Relaxed structures: R-3m YOF(01-12) on R-3m BaNiF6(10-10)

2 cells of YOF(01-12) on 1 of BaNiF6(10-10), with [01-1-1] along [0001]; the film is strained by +4.0% and −4.3% in the plane and +0.8% along its normal. The learned potential PET-MAD placed the film on the substrate, for up to three pairs of terminations. DFT then relaxed up to 6 Å on each side of the interface, with the rest of the substrate held and the rest of the film rigid, and the same atoms of each slab alone.

The interface (9 Ba, 78 F, 9 Ni, 24 O and 24 Y atoms), relaxed in r2SCAN+rVV10:
144
Lattice="6.913 0 0 0 7.2476 0 0 0 51.84" pbc="T T F"
F 4.551 0.002 6.813
F 6.704 1.224 7.503
F 6.718 6.045 7.498
Ni 5.646 0.003 8.199
Ba 2.163 0.003 8.385
F 4.587 1.271 8.919
F 4.596 5.967 8.908
F 0.101 3.626 8.952
F 2.233 2.408 9.564
F 2.23 4.847 9.566
F 6.691 0.001 9.671
Ni 1.189 3.625 10.335
Ba 4.68 3.625 10.382
F 0.163 2.381 11.082
F 0.164 4.865 11.088
F 2.381 7.245 11.081
F 2.292 3.623 11.748
F 4.504 1.238 11.775
F 4.507 6.014 11.773
Ni 3.453 0 12.503
Ba 6.901 0.001 12.487
F 2.397 1.238 13.217
F 4.701 3.624 13.165
F 2.397 6.009 13.217
F 4.516 0 13.932
F 6.82 2.386 13.88
F 6.82 4.862 13.88
Ba 2.304 3.624 14.594
Ni 5.761 3.624 14.594
F 0.093 0 15.257
F 4.701 2.386 15.309
F 4.701 4.862 15.309
F 2.212 1.238 15.972
F 6.82 3.624 16.024
F 2.212 6.009 15.972
Ni 1.152 0 16.687
Ba 4.609 0 16.687
F 2.397 3.624 17.349
F 0.093 1.238 17.401
F 0.093 6.009 17.401
F 2.212 0 18.116
F 4.516 2.386 18.064
F 4.516 4.862 18.064
Ba 0 3.624 18.779
Ni 3.456 3.624 18.779
F 4.701 0 19.441
F 2.397 2.386 19.494
F 2.397 4.862 19.494
F 6.82 1.238 20.156
F 4.516 3.624 20.209
F 6.82 6.009 20.156
Ni 5.765 0 20.869
Ba 2.309 7.247 20.886
F 4.708 1.234 21.589
F 0.051 3.621 21.629
F 4.708 6.013 21.59
F 6.83 0.001 22.299
F 2.173 2.378 22.301
F 2.174 4.861 22.295
Ni 1.143 3.622 23.046
Ba 4.574 3.622 22.951
F 0.093 2.402 23.806
F 0.095 4.846 23.801
F 2.465 7.237 23.786
F 4.58 1.264 24.385
F 2.229 3.624 24.428
F 4.586 5.973 24.392
Ba 0.15 -0.001 25.019
Ni 3.594 7.242 25.173
F 2.549 1.219 26.026
F 2.552 6.014 26.029
F 4.864 0.005 26.442
O 0.034 1.734 27.509
F 3.349 3.606 27.539
O 0.031 5.473 27.51
Y 2.142 1.792 28.327
Y 2.139 5.417 28.325
Y 6.051 3.604 28.432
F 3.456 7.226 28.373
Y 5.904 7.227 28.526
F 4.653 1.94 29.133
F 4.654 5.267 29.135
O 1.211 3.603 29.228
O 1.099 7.228 29.273
F 2.522 1.79 30.709
O 5.868 3.603 30.738
F 2.522 5.415 30.709
O 5.754 7.227 30.751
Y 1.106 3.606 31.479
Y 1.105 7.229 31.477
Y 4.88 1.804 31.575
Y 4.879 5.4 31.574
O 0.181 1.79 32.348
F 3.465 3.6 32.271
O 0.181 5.423 32.348
F 3.442 7.223 32.288
O 4.758 1.782 33.825
O 4.758 5.406 33.825
F 1.442 3.612 33.897
F 1.442 7.236 33.897
Y 0.03 1.798 34.596
Y 0.03 5.422 34.596
Y 3.814 3.59 34.696
Y 3.814 7.214 34.696
F 2.401 1.776 35.393
F 2.401 5.399 35.393
O 5.998 3.606 35.467
O 5.998 7.23 35.467
O 3.637 3.594 36.944
O 3.637 7.218 36.944
F 0.321 1.8 37.017
F 0.321 5.424 37.017
Y 5.821 3.61 37.716
Y 5.821 7.234 37.716
Y 2.692 1.778 37.815
Y 2.692 5.402 37.815
F 1.279 3.587 38.512
F 1.279 7.211 38.512
O 4.877 1.794 38.587
O 4.877 5.418 38.587
O 2.554 1.78 40.066
F 6.155 3.601 40.13
O 2.554 5.404 40.066
F 6.155 7.224 40.13
Y 4.749 1.786 40.852
Y 1.613 3.593 40.922
Y 4.749 5.41 40.852
Y 1.613 7.217 40.922
F 0.199 1.783 41.651
O 3.827 3.596 41.725
F 0.199 5.407 41.651
O 3.827 7.22 41.725
O 1.472 3.593 43.123
O 1.472 7.217 43.123
F 5.118 1.784 43.352
F 5.118 5.407 43.352
Y 0.571 1.78 44.039
Y 3.58 3.596 43.972
Y 0.571 5.404 44.039
Y 3.58 7.22 43.972
O 2.666 1.783 44.793
O 2.666 5.407 44.793
F 6.356 3.593 44.979
F 6.356 7.217 44.979

The strained slab of R-3m YOF(01-12) alone (24 F, 24 O and 24 Y atoms), relaxed in r2SCAN+rVV10:
72
Lattice="6.913 0 0 0 7.2476 0 0 0 30.72" pbc="T T F"
F 3.264 3.601 6.599
F 3.264 7.224 6.599
O 0.064 1.789 6.796
O 0.064 5.412 6.796
Y 2.156 1.789 7.537
Y 2.156 5.413 7.537
Y 6.064 3.6 7.608
Y 6.064 7.224 7.608
F 4.528 1.789 8.203
F 4.528 5.413 8.203
O 1.256 3.601 8.457
O 1.256 7.224 8.457
O 5.807 3.601 9.848
O 5.807 7.224 9.848
F 2.54 1.788 9.919
F 2.54 5.412 9.919
Y 4.884 1.788 10.72
Y 1.111 3.603 10.65
Y 4.884 5.411 10.72
Y 1.111 7.227 10.65
F 3.479 3.597 11.439
F 3.479 7.221 11.439
O 0.17 1.792 11.499
O 0.17 5.416 11.499
O 4.763 1.78 12.979
O 4.763 5.404 12.979
F 1.447 3.61 13.051
F 1.447 7.233 13.051
Y 0.035 1.796 13.75
Y 3.819 3.588 13.849
Y 0.035 5.42 13.75
Y 3.819 7.211 13.849
F 2.405 1.773 14.547
F 2.405 5.397 14.547
O 6.003 3.604 14.621
O 6.003 7.228 14.621
O 3.641 3.592 16.098
O 3.641 7.216 16.098
F 0.326 1.798 16.171
F 0.326 5.421 16.171
Y 5.826 3.608 16.87
Y 5.826 7.232 16.87
Y 2.697 1.776 16.969
Y 2.697 5.399 16.969
O 4.881 1.792 17.741
F 1.284 3.585 17.666
O 4.881 5.416 17.741
F 1.284 7.209 17.666
O 2.559 1.778 19.22
O 2.559 5.402 19.22
F 6.16 3.598 19.284
F 6.16 7.222 19.284
Y 4.754 1.784 20.006
Y 4.754 5.407 20.006
Y 1.618 3.591 20.076
Y 1.618 7.215 20.076
F 0.204 1.781 20.805
F 0.204 5.405 20.805
O 3.832 3.594 20.879
O 3.832 7.218 20.879
O 1.477 3.591 22.277
O 1.477 7.214 22.277
F 5.122 1.781 22.506
F 5.122 5.405 22.506
Y 3.585 3.593 23.126
Y 3.585 7.217 23.126
Y 0.576 1.778 23.193
Y 0.576 5.402 23.193
O 2.671 1.781 23.947
O 2.671 5.404 23.947
F 6.361 3.591 24.133
F 6.361 7.215 24.133
